Relaxed crystal structures

Fe8N (Fm-3m), relaxed in r2SCAN:
{"group": "Fm-3m", "cell": {"a": 7.423}, "sites": [["Fe", "8c", 0.25, 0.25, 0.25], ["Fe", "24e", 0.2568, 0, 0], ["N", "4a", 0, 0, 0]]}

ThZnAsN (P4/nmm), no spin, relaxed in r2SCAN:
{"group": "P4/nmm", "origin": 2, "cell": {"a": 4.071, "c": 9.135}, "sites": [["Th", "2c", 0.25, 0.25, 0.3733], ["Zn", "2a", 0.75, 0.25, 0], ["As", "2c", 0.25, 0.25, 0.8302], ["N", "2b", 0.75, 0.25, 0.5]]}
